Relaxed point defects in Ti5TaN6 (C2/m)

Each is one defect in a periodic cell, named by the atoms that it adds and removes. Nearby atoms may have rearranged, and its site needn't be the most stable one. Unless it was free, the lattice is the bulk crystal's, which may come from another functional.

One Ti vacancy (N48Ta8Ti39), relaxed in r2SCAN:
95
Lattice="3.4917 0 -9.8411 -10.4436 0 -0.0136 5.2218 9.0484 0.0068" pbc="T T T"
Ti 3.463 0.034 -9.773
Ti 0.926 1.545 -9.773
Ti 3.486 2.949 -9.775
Ti -4.333 4.512 -9.849
N -6.043 1.514 -8.654
N -3.471 0.004 -8.626
N -0.87 1.517 -8.622
N -3.484 3.003 -8.615
N 1.727 3.048 -8.644
N -0.844 4.516 -8.626
N 4.373 4.527 -8.624
N 1.743 6.029 -8.612
N -3.479 6.051 -8.619
N -0.866 7.529 -8.619
N 4.362 7.542 -8.605
N 6.953 9.009 -8.65
Ta -5.283 0.044 -7.391
Ta 0.077 0.044 -7.384
Ti -2.603 1.504 -7.388
Ti -5.275 2.978 -7.391
Ti 0.069 2.978 -7.384
Ta 2.619 4.446 -7.381
Ta -2.603 4.54 -7.388
Ti 0.006 6.028 -7.385
Ti 5.232 6.028 -7.376
Ti 2.619 7.524 -7.381
Ti -2.603 7.615 -7.388
N -4.336 1.517 -6.153
N -1.722 3.003 -6.161
N 3.494 6.029 -6.15
N -1.727 6.051 -6.156
N 0.876 7.542 -6.156
N -1.735 0.004 -6.15
N 0.837 1.514 -6.121
N 3.51 3.048 -6.118
N -4.362 4.516 -6.149
N 0.865 4.527 -6.138
N 6.103 7.529 -6.143
N -1.716 9.009 -6.112
Ti 1.774 0.034 -4.988
Ti -6.132 1.545 -5.002
Ti 1.751 2.949 -4.987
Ti -0.909 1.532 -4.871
Ti -3.479 2.99 -4.926
Ti -0.873 4.512 -4.926
Ti -6.066 4.57 -4.905
Ti -3.465 6.054 -4.924
Ti 1.763 6.067 -4.913
Ti -0.842 7.463 -4.909
Ti 4.349 7.528 -4.917
Ti 1.746 9.045 -4.908
N -5.21 0 -3.72
N 0.026 0.005 -3.708
N -7.831 1.516 -3.706
N -2.645 1.524 -3.687
N -5.233 3.006 -3.715
N 0.009 2.999 -3.703
N -2.594 4.524 -3.711
N 2.628 4.513 -3.708
N 0.006 6.016 -3.689
N -5.215 6.074 -3.694
N -2.61 7.547 -3.709
N 2.605 7.527 -3.695
Ti -4.349 1.517 -2.467
Ti 0.873 1.502 -2.46
Ti -6.954 3.019 -2.462
Ti -1.743 3.019 -2.472
Ta -4.349 4.535 -2.467
Ta 0.873 4.51 -2.46
Ti -1.74 6.036 -2.462
Ti 3.486 6.036 -2.458
Ti 0.873 7.527 -2.46
Ti -4.349 7.557 -2.467
Ta -1.722 9.044 -2.455
Ta 3.468 9.044 -2.465
N -8.724 0.005 -1.226
N -3.487 0 -1.214
N -6.052 1.524 -1.247
N -0.866 1.516 -1.228
N -3.465 3.006 -1.219
N 1.737 2.999 -1.218
N -6.104 4.524 -1.224
N -0.882 4.513 -1.213
N 1.739 6.016 -1.231
N -3.483 6.074 -1.24
N -0.86 7.527 -1.226
N 4.356 7.547 -1.211
Ti -7.789 1.532 -0.063
Ti -5.219 2.99 -0.008
Ti -2.632 4.57 -0.029
Ti -5.233 6.054 -0.01
Ti -0.017 6.067 -0.007
Ti -2.603 7.528 -0.004
Ti 2.588 7.463 -0.011
Ti 0 9.045 -0.012

One Ta vacancy (N48Ta7Ti40), relaxed in r2SCAN:
95
Lattice="3.4917 0 -9.8411 -10.4436 0 -0.0136 5.2218 9.0484 0.0068" pbc="T T T"
Ti 3.467 3.049 -9.752
Ti 0.94 4.524 -9.759
Ti 3.467 5.999 -9.752
N 4.415 4.524 -8.651
N 1.759 0.01 -8.621
N -6.09 1.52 -8.623
N -0.859 1.524 -8.611
N -3.487 3.012 -8.612
N 1.722 2.97 -8.646
N -0.847 4.524 -8.627
N -3.487 6.036 -8.612
N 1.722 6.079 -8.646
N -0.859 7.524 -8.611
N 4.353 7.529 -8.61
N 1.759 9.039 -8.621
Ta -5.214 0 -7.391
Ta 0.008 0 -7.384
Ti -2.603 1.496 -7.388
Ti 2.619 1.612 -7.381
Ti -5.307 3.076 -7.395
Ti 0.101 3.076 -7.38
Ta -2.603 4.524 -7.388
Ti 0.101 5.972 -7.38
Ti 5.136 5.972 -7.381
Ti 2.619 7.436 -7.381
Ti -2.603 7.552 -7.388
N -6.965 0.01 -6.155
N -4.347 1.524 -6.164
N 0.884 1.52 -6.152
N -1.719 3.012 -6.163
N -1.719 6.036 -6.163
N 0.884 7.529 -6.152
N 6.096 7.524 -6.15
N 3.516 2.97 -6.116
N -4.359 4.524 -6.149
N 0.823 4.524 -6.111
N 3.516 6.079 -6.116
N 3.478 9.039 -6.141
Ti 1.771 3.049 -5.01
Ti 4.297 4.524 -5.003
Ti 1.771 5.999 -5.01
Ti -8.673 0.004 -4.931
Ti -6.057 1.48 -4.892
Ti -0.874 1.561 -4.923
Ti -3.484 2.974 -4.927
Ti -0.921 4.524 -4.877
Ti -3.484 6.074 -4.927
Ti -0.874 7.488 -4.923
Ti 4.387 7.568 -4.879
Ti 1.771 9.044 -4.917
N 0.031 0.029 -3.701
N -7.836 1.54 -3.72
N -2.615 1.519 -3.699
N -5.231 3.012 -3.716
N 0.009 3.014 -3.7
N -2.62 4.524 -3.7
N 2.626 4.524 -3.703
N -5.231 6.036 -3.716
N 0.009 6.035 -3.7
N -2.615 7.53 -3.699
N 2.608 7.509 -3.706
N 0.031 9.019 -3.701
Ta -6.96 0 -2.47
Ta -1.738 0 -2.464
Ti -4.349 1.503 -2.467
Ti 0.873 1.502 -2.46
Ti -6.95 3.008 -2.475
Ti -1.747 3.008 -2.459
Ta -4.349 4.524 -2.467
Ta 0.873 4.524 -2.46
Ti -1.747 6.041 -2.459
Ti 3.493 6.041 -2.461
Ti -4.349 7.546 -2.467
Ti 0.873 7.546 -2.46
N -8.729 0.029 -1.233
N -6.083 1.519 -1.235
N -0.862 1.54 -1.214
N -3.466 3.012 -1.218
N 1.737 3.014 -1.221
N -6.078 4.524 -1.235
N -0.88 4.524 -1.218
N -3.466 6.036 -1.218
N 1.737 6.035 -1.221
N -0.862 7.509 -1.214
N 4.361 7.53 -1.222
N 1.715 9.019 -1.22
Ti -7.777 4.524 -0.057
Ti -0.025 0.004 -0.003
Ti -2.641 1.48 -0.042
Ti -7.823 1.561 -0.011
Ti -5.213 2.974 -0.007
Ti -5.213 6.074 -0.007
Ti 2.62 7.488 0.003
Ti -2.641 7.568 -0.042
Ti -0.025 9.044 -0.003

One N vacancy (N47Ta8Ti40), relaxed in r2SCAN:
95
Lattice="3.4917 0 -9.8411 -10.4436 0 -0.0136 5.2218 9.0484 0.0068" pbc="T T T"
Ti -1.742 0.01 -9.84
Ti 0.877 1.535 -9.836
Ti -1.74 2.977 -9.838
Ti 0.889 4.519 -9.832
Ti -1.732 6.065 -9.843
Ti 3.496 6.051 -9.835
Ti 6.115 7.513 -9.83
N -3.461 0.002 -8.636
N 1.772 0.002 -8.631
N -0.869 1.519 -8.622
N -3.491 3 -8.625
N 1.761 2.996 -8.619
N -0.849 4.523 -8.625
N 4.372 4.516 -8.624
N -3.479 6.042 -8.625
N 1.744 6.044 -8.619
N -0.868 7.527 -8.624
N 4.353 7.533 -8.61
Ta -5.215 0.001 -7.392
Ta 0.019 0.008 -7.393
Ti -2.595 1.51 -7.393
Ti 2.592 1.501 -7.356
Ti -5.2 3.043 -7.362
Ti 0.031 3.003 -7.397
Ta -2.613 4.521 -7.394
Ta 2.614 4.514 -7.373
Ti 5.231 6.012 -7.383
Ti 0.012 6.051 -7.383
Ti -2.608 7.551 -7.38
Ti 2.594 7.552 -7.387
N -4.339 1.523 -6.158
N -1.721 3.007 -6.158
N -1.732 6.044 -6.157
N 3.489 6.046 -6.151
N -6.968 0.007 -6.148
N -1.742 -0.001 -6.147
N 0.882 1.517 -6.137
N 3.5 2.997 -6.148
N -4.355 4.523 -6.135
N 0.858 4.532 -6.142
N 0.882 7.532 -6.146
N 6.099 7.524 -6.147
Ti -3.488 0.005 -4.952
Ti -6.092 1.536 -4.927
Ti -0.882 1.536 -4.907
Ti -3.481 2.984 -4.936
Ti 1.757 3.003 -4.938
Ti -0.863 4.525 -4.928
Ti 4.356 4.519 -4.932
Ti 1.758 6.048 -4.905
Ti -3.472 6.062 -4.918
Ti -0.865 7.529 -4.948
Ti 4.359 7.512 -4.914
Ti -3.465 9.041 -4.941
N -5.214 0.004 -3.716
N 0.023 0.002 -3.705
N -7.836 1.52 -3.706
N -2.618 1.516 -3.704
N -5.234 3.006 -3.702
N 0.007 3.004 -3.693
N -2.594 4.514 -3.71
N 2.629 4.527 -3.706
N -5.225 6.044 -3.702
N -0.002 6.044 -3.699
N -2.609 7.523 -3.7
N 2.607 7.544 -3.693
Ta -1.731 0.011 -2.453
Ti -4.33 1.505 -2.477
Ti 0.883 1.501 -2.455
Ti -6.982 3.032 -2.454
Ti -1.731 3.005 -2.455
Ta -4.353 4.524 -2.469
Ti -1.739 6.023 -2.464
Ti 3.478 6.027 -2.461
Ti 0.867 7.549 -2.464
Ti -4.345 7.555 -2.456
Ta -1.751 9.038 -2.453
Ta 0.879 4.516 -2.449
N -8.724 0.008 -1.217
N -6.08 1.518 -1.243
N -0.852 1.52 -1.211
N -3.476 3.008 -1.227
N 1.739 2.989 -1.204
N -6.099 4.527 -1.217
N -0.89 4.533 -1.223
N -3.473 6.041 -1.228
N 1.75 6.044 -1.22
N -0.855 7.524 -1.223
N 4.36 7.525 -1.222
N 1.729 9.047 -1.209
Ti -7.789 1.523 -0.03
Ti -0.037 3.057 -0.05
Ti -7.826 4.512 -0.018
Ti -2.607 7.525 -0.021
Ti -5.236 9.009 -0.028
